Relaxed structures: AgAuO2

In AgAuO2, a fraction x of the Ag atoms was replaced by Cu. Every composition used one cell of 16 atoms with 4 of these sites, and the atoms and the lattice relaxed.

AgAuO2 (P21/m), relaxed in rev-vdW-DF2 (VASP):
{"group": "P2_1/m", "cell": {"a": 6.259, "b": 3.079, "c": 12.307, "beta": 101.13}, "sites": [["Ag", "2e", 0.0576, 0.75, 0.8734], ["Ag", "2e", 0.4299, 0.75, 0.1096], ["Au", "2e", 0.0195, 0.75, 0.3613], ["Au", "2e", 0.473, 0.75, 0.6271], ["O", "2e", 0.2202, 0.25, 0.054], ["O", "2e", 0.2614, 0.25, 0.5783], ["O", "2e", 0.318, 0.75, 0.3191], ["O", "2e", 0.3645, 0.75, 0.8325]]}

AgAuO2 (P21/m), relaxed in r2SCAN+D3(BJ) (VASP):
{"group": "P2_1/m", "cell": {"a": 6.272, "b": 3.05, "c": 12.1, "beta": 101.74}, "sites": [["Ag", "2e", 0.0554, 0.75, 0.8727], ["Ag", "2e", 0.4309, 0.75, 0.1094], ["Au", "2e", 0.0094, 0.75, 0.3617], ["Au", "2e", 0.4836, 0.75, 0.6282], ["O", "2e", 0.2215, 0.25, 0.0541], ["O", "2e", 0.2722, 0.25, 0.5806], ["O", "2e", 0.3065, 0.75, 0.32], ["O", "2e", 0.3632, 0.75, 0.834]]}

CuAuO2 (P21/m), relaxed in r2SCAN+D3(BJ) (VASP):
{"group": "P2_1/m", "cell": {"a": 5.95, "b": 2.934, "c": 11.857, "beta": 98.5}, "sites": [["Au", "2e", 0.021, 0.75, 0.3476], ["Au", "2e", 0.4699, 0.75, 0.6399], ["Cu", "2e", 0.0974, 0.75, 0.898], ["Cu", "2e", 0.402, 0.75, 0.1003], ["O", "2e", 0.1932, 0.25, 0.0627], ["O", "2e", 0.2596, 0.25, 0.5739], ["O", "2e", 0.3234, 0.75, 0.2897], ["O", "2e", 0.393, 0.75, 0.8697]]}
